Relaxed surfaces of LaScO3 (R-3c)

Miller indices refer to the conventional cell with roughly a = 5.8 Å, c = 13.8 Å. A slab's termination, or an adsorbate's site, needn't be the most stable one. Unless it was free, the lattice is the bulk crystal's, which may come from another functional.

A (10-14) slab (8 La, 24 O and 8 Sc atoms), relaxed in r2SCAN with the first 16 atoms held:
40
Lattice="5.765 0 0 0 8.1018 0 0 0 26.5117" pbc="T T F"
La 0 1.769 11.833
O 2.365 1.769 11.833
Sc 2.882 3.794 11.833
La 0 5.82 11.833
O 3.4 5.82 11.833
Sc 2.882 7.845 11.833
O 4.583 0.086 13
O 1.182 4.137 13
O 4.065 3.4 13.511
O 1.7 7.451 13.511
O 0.518 1.718 14.679
La 2.882 1.718 14.679
Sc 0 3.743 14.679
La 2.882 5.769 14.679
O 5.247 5.769 14.679
Sc 0 7.794 14.679
O 3.791 3.693 8.096
O 1.974 7.744 8.096
La 2.784 1.83 9.047
Sc 5.56 3.796 9.029
La 2.981 5.88 9.047
Sc 0.205 7.847 9.029
O 0.379 1.821 9.071
O 5.386 5.872 9.071
O 4.07 0.086 10.092
O 1.695 4.137 10.092
O 4.635 3.536 10.76
O 1.13 7.586 10.76
O 1.753 4.002 15.751
O 4.012 8.053 15.751
O 4.577 3.401 16.419
O 1.188 7.452 16.419
O 2.504 1.665 17.44
O 3.261 5.716 17.44
La 0.098 1.657 17.464
Sc 2.677 3.742 17.482
La 5.667 5.708 17.464
Sc 3.088 7.792 17.482
O 0.908 3.844 18.416
O 4.857 7.895 18.416

A (11-20) slab (8 La, 24 O and 8 Sc atoms), relaxed in r2SCAN with the first 16 atoms held:
40
Lattice="5.6924 0 0 -0.146 8.1004 0 0 0 26.652" pbc="T T F"
O -0.037 2.025 11.367
Sc 0 0 11.885
La 2.81 2.025 11.885
Sc -0.073 4.05 11.885
La 2.737 6.075 11.885
O -0.11 6.075 12.403
O 4.007 0.364 13.067
O 1.612 3.686 13.067
O 1.161 0.364 13.585
O 4.459 3.686 13.585
O 2.737 6.075 14.249
Sc 2.846 0 14.767
La -0.037 2.025 14.767
Sc 2.773 4.05 14.767
La -0.11 6.075 14.767
O 2.81 2.025 15.285
O 0.87 0.086 8.118
O 4.749 3.964 8.118
O 2.737 6.075 8.627
La -0.11 6.075 8.888
La -0.037 2.025 9.048
Sc 2.953 4.111 9.059
Sc 2.52 8.04 9.059
O 2.81 2.025 9.296
O 1.094 4.385 10.151
O 4.38 7.766 10.151
O 3.848 4.289 10.832
O 1.626 7.862 10.832
O 1.001 4.289 15.82
O 4.472 7.862 15.82
O 3.94 4.385 16.501
O 1.534 7.766 16.501
O -0.037 2.025 17.356
La 2.81 2.025 17.604
Sc 0.107 4.111 17.593
Sc 5.366 8.04 17.593
La 2.737 6.075 17.764
O -0.11 6.075 18.025
O 3.717 0.086 18.534
O 1.903 3.964 18.534

A (01-15) slab (20 La, 60 O and 20 Sc atoms), relaxed in r2SCAN with the first 36 atoms held:
100
Lattice="5.765 0 0 0 19.0331 0 0 0 27.7534" pbc="T T F"
O 4.065 4.257 11.672
O 1.182 13.773 11.672
Sc 2.882 5.937 12.06
Sc 0 15.453 12.06
O 1.7 7.617 12.448
O 4.583 17.133 12.448
O 0.518 2.466 12.665
La 2.882 2.466 12.665
La 0 11.983 12.665
O 3.4 11.983 12.665
O 4.583 6.832 12.883
O 1.7 16.349 12.883
Sc 0 8.512 13.271
Sc 2.882 18.029 13.271
O 4.065 0.676 13.659
O 1.182 10.192 13.659
La 0 5.042 13.877
O 2.365 5.042 13.877
La 2.882 14.559 13.877
O 5.247 14.559 13.877
O 4.065 9.408 14.094
O 1.182 18.925 14.094
Sc 0 1.571 14.482
Sc 2.882 11.088 14.482
O 4.583 3.251 14.87
O 1.7 12.768 14.87
O 0.518 7.618 15.088
La 2.882 7.618 15.088
La 0 17.134 15.088
O 3.4 17.134 15.088
O 1.7 2.467 15.306
O 4.583 11.984 15.306
Sc 2.882 4.147 15.694
Sc 0 13.664 15.694
O 4.065 5.827 16.082
O 1.182 15.344 16.082
O 5.185 15.54 7.814
O 3.372 2.016 7.924
La 5.566 1.987 8.12
O 1.826 6.124 8.19
Sc 5.594 17.271 8.518
Sc 2.936 7.719 8.615
O 4.688 8.673 8.715
O 0.956 18.994 8.668
O 5.248 4.133 8.987
La 2.866 4.276 9.146
La 0.031 13.91 9.159
O 2.304 14.144 9.21
O 3.946 18.048 9.229
Sc 2.758 0.739 9.469
O 1.588 8.728 9.586
Sc 5.718 10.153 9.701
O 4.569 11.854 9.87
O 1.589 2.394 10.026
La 0.13 6.79 9.993
O 3.549 6.589 10.154
O 0.474 16.412 10.217
La 2.854 16.213 10.323
O 4.541 1.664 10.408
O 1.509 11.277 10.566
Sc 2.869 12.827 10.672
Sc 5.751 3.391 10.895
O 1.228 5.004 11.204
O 4.146 14.477 11.225
O 2.324 18.941 11.416
O 5.202 9.466 11.482
La 5.746 18.962 11.469
La 2.801 9.543 11.567
La 2.801 0.541 16.187
O 5.202 0.618 16.272
O 2.324 10.176 16.337
La 5.746 10.155 16.285
O 1.228 5.08 16.55
O 4.146 14.64 16.529
Sc 5.751 6.693 16.858
Sc 2.869 16.29 17.082
O 1.509 17.84 17.188
O 4.541 8.42 17.345
La 2.854 12.904 17.431
O 0.474 12.705 17.536
O 3.549 3.495 17.599
O 1.589 7.689 17.727
La 0.13 3.294 17.76
O 4.569 17.263 17.884
Sc 5.718 18.964 18.052
O 1.588 1.356 18.167
Sc 2.758 9.345 18.285
O 3.946 11.069 18.524
O 2.304 14.973 18.543
La 2.866 5.808 18.607
La 0.031 15.207 18.595
O 5.248 5.951 18.766
O 4.688 1.411 19.039
Sc 2.936 2.364 19.138
O 0.956 10.123 19.086
Sc 5.594 11.846 19.235
O 1.826 3.96 19.564
La 5.566 8.097 19.634
O 3.372 8.068 19.829
O 5.185 13.577 19.939

A (12-32) slab (12 La, 36 O and 12 Sc atoms), relaxed in r2SCAN with the first 22 atoms held:
60
Lattice="8.1018 0 0 -3.897 9.0107 0 0 0 26.5641" pbc="T T F"
La 2.077 4.54 11.461
La 6.128 4.54 11.461
O 3.811 8.886 11.788
O 2.025 1.678 11.881
O 3.759 6.024 12.208
Sc 0 1.844 12.372
Sc 4.051 1.844 12.372
O 0.445 6.675 12.535
O 6.076 2.01 12.862
O 0.394 3.813 12.955
La -1.923 8.159 13.282
La 2.128 8.159 13.282
O 3.708 3.494 13.609
O -1.974 5.297 13.702
O 3.657 0.632 14.029
Sc 0.051 5.462 14.192
Sc 4.102 5.462 14.192
O 0.343 1.282 14.356
O 2.077 5.628 14.683
O 4.496 7.431 14.776
La 2.025 2.766 15.103
La 6.076 2.766 15.103
O -1.234 4.424 7.558
La -1.957 6.523 7.911
O 4.475 1.721 8.458
O -0.45 7.914 8.702
Sc 0.056 3.724 8.832
Sc 4.055 3.558 8.879
O -3.442 8.496 8.896
O 2.061 3.364 8.973
O 4.733 5.471 9.365
La 6.157 0.539 9.508
La 2.33 0.8 9.612
O -0.047 5.182 10.121
O -0.658 2.458 10.222
O 2.178 7.172 10.156
Sc 0.184 7.196 10.546
Sc 4.185 7.219 10.526
O 4.204 3.256 10.828
O 4.384 0.218 11.106
O -1.89 7.277 11.086
O 5.992 0.03 15.478
O -0.282 7.089 15.458
O -0.101 4.05 15.736
Sc 3.918 0.111 16.018
Sc 8.019 0.088 16.038
O 4.76 4.849 16.342
O 1.924 0.135 16.408
O 4.15 2.125 16.443
La 1.772 6.506 16.952
La -2.055 6.767 17.056
O -0.63 1.836 17.199
O 2.041 3.942 17.591
Sc 4.046 3.583 17.732
Sc 0.047 3.749 17.685
O 3.647 7.822 17.668
O 0.655 8.404 17.862
O -0.373 5.585 18.106
La 6.059 0.783 18.653
O 5.336 2.883 19.006

A (10-14) slab (6 La, 18 O and 6 Sc atoms), relaxed in r2SCAN with the first 10 atoms held:
30
Lattice="5.765 0 0 0 8.1018 0 0 0 23.6659" pbc="T T F"
O 4.583 3.452 10.666
O 1.182 7.502 10.666
La 0 1.769 11.833
O 2.365 1.769 11.833
Sc 2.882 3.794 11.833
La 0 5.82 11.833
O 3.4 5.82 11.833
Sc 2.882 7.845 11.833
O 4.583 0.086 13
O 1.182 4.137 13
O 3.769 3.681 8.058
O 1.996 7.732 8.058
O 0.403 1.814 9.018
La 2.801 1.831 9.04
Sc 5.548 3.786 8.98
La 2.964 5.882 9.04
O 5.362 5.865 9.018
Sc 0.217 7.836 8.98
O 4.105 0.094 10.122
O 1.66 4.145 10.122
O 4.105 3.444 13.544
O 1.66 7.495 13.544
O 0.403 1.724 14.648
La 2.801 1.706 14.626
La 2.964 5.757 14.626
O 5.362 5.775 14.648
Sc 0.217 3.803 14.686
Sc 5.548 7.854 14.686
O 1.996 3.908 15.608
O 3.769 7.959 15.608

A (10-14) slab with OH added as an adsorbate (1 H, 6 La, 19 O and 6 Sc atoms, net moment 1 μB), relaxed in r2SCAN with the first 18 atoms held:
32
Lattice="5.765 0 0 0 8.1018 0 0 0 23.6659" pbc="T T F"
O 3.769 3.681 6.808
O 1.996 7.732 6.808
Sc 5.548 3.786 7.73
Sc 0.217 7.836 7.73
O 0.403 1.814 7.768
La 2.801 1.831 7.79
La 2.964 5.882 7.79
O 5.362 5.865 7.768
O 4.105 0.094 8.872
O 1.66 4.145 8.872
O 4.583 3.452 9.416
O 1.182 7.502 9.416
La 0 1.769 10.583
O 2.365 1.769 10.583
Sc 2.882 3.794 10.583
La 0 5.82 10.583
O 3.4 5.82 10.583
Sc 2.882 7.845 10.583
O 1.151 4.071 11.658
O 4.509 0.052 11.83
O 1.627 7.416 12.175
O 4.07 3.431 12.296
O 0.438 1.738 13.196
La 2.761 1.805 13.349
O 5.309 5.737 13.263
Sc 0.182 3.802 13.353
La 2.929 5.801 13.399
Sc 0.073 7.772 13.463
O 3.922 8.01 14.205
O 1.956 3.876 14.321
O 1.441 7.37 14.949
H 1.282 7.205 15.879

A (10-14) slab (6 La, 18 O and 6 Sc atoms), relaxed in r2SCAN with the first 18 atoms held:
30
Lattice="5.765 0 0 0 8.1018 0 0 0 23.6659" pbc="T T F"
O 3.769 3.681 6.808
O 1.996 7.732 6.808
Sc 5.548 3.786 7.73
Sc 0.217 7.836 7.73
O 0.403 1.814 7.768
La 2.801 1.831 7.79
La 2.964 5.882 7.79
O 5.362 5.865 7.768
O 4.105 0.094 8.872
O 1.66 4.145 8.872
O 4.583 3.452 9.416
O 1.182 7.502 9.416
La 0 1.769 10.583
O 2.365 1.769 10.583
Sc 2.882 3.794 10.583
La 0 5.82 10.583
O 3.4 5.82 10.583
Sc 2.882 7.845 10.583
O 4.621 0.013 11.669
O 1.144 4.064 11.669
O 4.083 3.446 12.308
O 1.682 7.498 12.309
O 0.383 1.712 13.363
La 2.788 1.707 13.365
Sc 0.211 3.791 13.394
La 2.977 5.758 13.365
O 5.381 5.763 13.363
Sc 5.554 7.842 13.394
O 1.984 3.895 14.322
O 3.781 7.946 14.322
